Relaxed structures: CaPt4Al6

One point defect at a time was put into CaPt4Al6: Al-on-Ca antisite; Pt-on-Ca antisite; Al-on-Pt antisite (10-fold site). The perfect cell has 66 atoms. Its lattice was held, and the atoms relaxed.

CaPt4Al6 (P-6m2), relaxed in r2SCAN:
{"group": "P-6m2", "cell": {"a": 7.279, "c": 4.01}, "sites": [["Al", "3j", 0.0666, 0.5333, 0], ["Al", "3k", 0.3983, 0.1991, 0.5], ["Ca", "1a", 0, 0, 0], ["Pt", "1e", "2/3", "1/3", 0], ["Pt", "3k", 0.2014, 0.4028, 0.5]]}

CaPt4Al6 (P-6m2), relaxed in PBEsol:
{"group": "P-6m2", "cell": {"a": 7.332, "c": 3.924}, "sites": [["Al", "3j", 0.5323, 0.0647, 0], ["Al", "3k", 0.1966, 0.3932, 0.5], ["Ca", "1a", 0, 0, 0], ["Pt", "1c", "1/3", "2/3", 0], ["Pt", "3k", 0.4037, 0.2018, 0.5]]}

A neutral Al-on-Ca antisite in CaPt4Al6 (P-6m2), 66-atom cell, relaxed in r2SCAN:
{"group": "R32", "cell": {"a": 12.607, "c": 24.057}, "sites": [["Al", "3a", 0, 0, 0], ["Al", "9d", 0, 0.5394, 0], ["Al", "9e", 0, 0.5329, 0.5], ["Al", "18f", 0.0008, 0.202, 0.0801], ["Al", "18f", 0.0021, 0.1991, 0.4172], ["Al", "18f", 0.0033, 0.1987, 0.2491], ["Al", "18f", 0.007, 0.5374, 0.8312], ["Al", "18f", 0.0082, 0.5331, 0.3329], ["Ca", "3b", 0, 0, 0.5], ["Ca", "6c", 0, 0, 0.1636], ["Ca", "6c", 0, 0, 0.3337], ["Pt", "9d", 0, 0.3418, 0], ["Pt", "9e", 0, 0.3337, 0.5], ["Pt", "18f", 0.001, 0.8052, 0.9221], ["Pt", "18f", 0.0015, 0.7977, 0.582], ["Pt", "18f", 0.0033, 0.7992, 0.751]]}

A neutral Al-on-Ca antisite in CaPt4Al6 (P-6m2), 66-atom cell, relaxed in PBEsol:
{"group": "R32", "cell": {"a": 12.7, "c": 23.544}, "sites": [["Al", "3a", 0, 0, 0], ["Al", "9d", 0, 0.5385, 0], ["Al", "9e", 0, 0.5338, 0.5], ["Al", "18f", 0.0004, 0.199, 0.0792], ["Al", "18f", 0.002, 0.1975, 0.418], ["Al", "18f", 0.0027, 0.1952, 0.2493], ["Al", "18f", 0.0106, 0.5371, 0.8309], ["Al", "18f", 0.0111, 0.5336, 0.3323], ["Ca", "3b", 0, 0, 0.5], ["Ca", "6c", 0, 0, 0.1627], ["Ca", "6c", 0, 0, 0.3346], ["Pt", "9d", 0, 0.3421, 0], ["Pt", "9e", 0, 0.336, 0.5], ["Pt", "18f", 0.0009, 0.7971, 0.5804], ["Pt", "18f", 0.0011, 0.8041, 0.9229], ["Pt", "18f", 0.0026, 0.7986, 0.7507]]}

A neutral Pt-on-Ca antisite in CaPt4Al6 (P-6m2), 66-atom cell, relaxed in r2SCAN:
{"group": "R32", "cell": {"a": 12.607, "c": 24.057}, "sites": [["Al", "9d", 0, 0.5349, 0], ["Al", "9e", 0, 0.5344, 0.5], ["Al", "18f", 0, 0.2009, 0.4175], ["Al", "18f", 0.0002, 0.183, 0.9301], ["Al", "18f", 0.0006, 0.1993, 0.7503], ["Al", "18f", 0.0046, 0.5335, 0.8318], ["Al", "18f", 0.0119, 0.5391, 0.3331], ["Ca", "3b", 0, 0, 0.5], ["Ca", "6c", 0, 0, 0.1654], ["Ca", "6c", 0, 0, 0.3345], ["Pt", "3a", 0, 0, 0], ["Pt", "9d", 0, 0.3372, 0], ["Pt", "9e", 0, 0.336, 0.5], ["Pt", "18f", 0.0001, 0.799, 0.4184], ["Pt", "18f", 0.0002, 0.7973, 0.0807], ["Pt", "18f", 0.0004, 0.799, 0.2491]]}

A neutral Pt-on-Ca antisite in CaPt4Al6 (P-6m2), 66-atom cell, relaxed in PBEsol:
{"group": "R32", "cell": {"a": 12.7, "c": 23.544}, "sites": [["Al", "9d", 0, 0.5344, 0], ["Al", "9e", 0, 0.5344, 0.5], ["Al", "18f", 0, 0.1804, 0.0687], ["Al", "18f", 0.0003, 0.1963, 0.7501], ["Al", "18f", 0.0008, 0.1995, 0.4181], ["Al", "18f", 0.0083, 0.5336, 0.8313], ["Al", "18f", 0.0146, 0.5388, 0.3325], ["Ca", "3b", 0, 0, 0.5], ["Ca", "6c", 0, 0, 0.1647], ["Ca", "6c", 0, 0, 0.3351], ["Pt", "3a", 0, 0, 0], ["Pt", "9d", 0, 0.338, 0], ["Pt", "9e", 0, 0.3376, 0.5], ["Pt", "18f", 0.0003, 0.7985, 0.4197], ["Pt", "18f", 0.0003, 0.7988, 0.2492], ["Pt", "18f", 0.0004, 0.7967, 0.9205]]}

A neutral Al-on-Pt antisite (10-fold site) in CaPt4Al6 (P-6m2), 66-atom cell, relaxed in r2SCAN:
{"group": "C2", "cell": {"a": 17.612, "b": 12.607, "c": 10.83, "beta": 113.36}, "sites": [["Al", "2a", 0, 0.9489, 0], ["Al", "2b", 0, 0.0321, 0.5], ["Al", "2b", 0, 0.4506, 0.5], ["Al", "4c", 0.0154, 0.9793, 0.2698], ["Al", "4c", 0.0161, 0.4838, 0.7823], ["Al", "4c", 0.0667, 0.6539, 0.6333], ["Al", "4c", 0.067, 0.1502, 0.1353], ["Al", "4c", 0.0834, 0.7841, 0.4174], ["Al", "4c", 0.0844, 0.2844, 0.9183], ["Al", "4c", 0.099, 0.6496, 0.1984], ["Al", "4c", 0.1042, 0.1529, 0.7083], ["Al", "4c", 0.1493, 0.4829, 0.0493], ["Al", "4c", 0.159, 0.9777, 0.5568], ["Al", "4c", 0.1648, 0.4484, 0.3332], ["Al", "4c", 0.1674, 0.9501, 0.8353], ["Al", "4c", 0.1836, 0.4849, 0.6166], ["Al", "4c", 0.1842, 0.9854, 0.1196], ["Al", "4c", 0.2338, 0.6495, 0.4666], ["Al", "4c", 0.2355, 0.1517, 0.9712], ["Al", "4c", 0.2496, 0.2831, 0.752], ["Ca", "4c", 0.0829, 0.2481, 0.4167], ["Ca", "4c", 0.0829, 0.7502, 0.9166], ["Ca", "4c", 0.2494, 0.2504, 0.2507], ["Pt", "2a", 0, 0.5478, 0], ["Pt", "4c", 0.0652, 0.35, 0.1323], ["Pt", "4c", 0.0659, 0.8574, 0.6324], ["Pt", "4c", 0.0834, 0.5844, 0.4171], ["Pt", "4c", 0.0849, 0.0848, 0.9203], ["Pt", "4c", 0.1, 0.3516, 0.7], ["Pt", "4c", 0.1019, 0.8492, 0.2007], ["Pt", "4c", 0.1653, 0.55, 0.8315], ["Pt", "4c", 0.1655, 0.0478, 0.3356], ["Pt", "4c", 0.2327, 0.3519, 0.9646], ["Pt", "4c", 0.2345, 0.8487, 0.4638], ["Pt", "4c", 0.2482, 0.5836, 0.2469]]}

A neutral Al-on-Pt antisite (10-fold site) in CaPt4Al6 (P-6m2), 66-atom cell, relaxed in PBEsol:
{"group": "C2", "cell": {"a": 17.324, "b": 12.7, "c": 10.74, "beta": 111.91}, "sites": [["Al", "2a", 0, 0.9469, 0], ["Al", "2b", 0, 0.0326, 0.5], ["Al", "2b", 0, 0.4483, 0.5], ["Al", "4c", 0.0144, 0.9798, 0.2679], ["Al", "4c", 0.0158, 0.4846, 0.7809], ["Al", "4c", 0.0679, 0.6555, 0.6358], ["Al", "4c", 0.0679, 0.1512, 0.1378], ["Al", "4c", 0.0837, 0.7838, 0.4175], ["Al", "4c", 0.0848, 0.2832, 0.9189], ["Al", "4c", 0.0978, 0.6506, 0.1964], ["Al", "4c", 0.1033, 0.1535, 0.7065], ["Al", "4c", 0.1497, 0.483, 0.0502], ["Al", "4c", 0.1601, 0.9777, 0.5586], ["Al", "4c", 0.1642, 0.4462, 0.3334], ["Al", "4c", 0.1673, 0.9481, 0.8351], ["Al", "4c", 0.1832, 0.4861, 0.6161], ["Al", "4c", 0.184, 0.9863, 0.1193], ["Al", "4c", 0.235, 0.6504, 0.4688], ["Al", "4c", 0.2364, 0.1531, 0.9728], ["Al", "4c", 0.2498, 0.2814, 0.7523], ["Ca", "4c", 0.0826, 0.2475, 0.4172], ["Ca", "4c", 0.0828, 0.7505, 0.9165], ["Ca", "4c", 0.2494, 0.2507, 0.2508], ["Pt", "2a", 0, 0.5471, 0], ["Pt", "4c", 0.0646, 0.3501, 0.1321], ["Pt", "4c", 0.0657, 0.8574, 0.632], ["Pt", "4c", 0.0832, 0.5848, 0.4175], ["Pt", "4c", 0.0852, 0.0848, 0.921], ["Pt", "4c", 0.1006, 0.3517, 0.7007], ["Pt", "4c", 0.1023, 0.8492, 0.2007], ["Pt", "4c", 0.1652, 0.0471, 0.3361], ["Pt", "4c", 0.1654, 0.5501, 0.8318], ["Pt", "4c", 0.2327, 0.3525, 0.9642], ["Pt", "4c", 0.235, 0.8487, 0.4631], ["Pt", "4c", 0.2477, 0.5831, 0.2466]]}
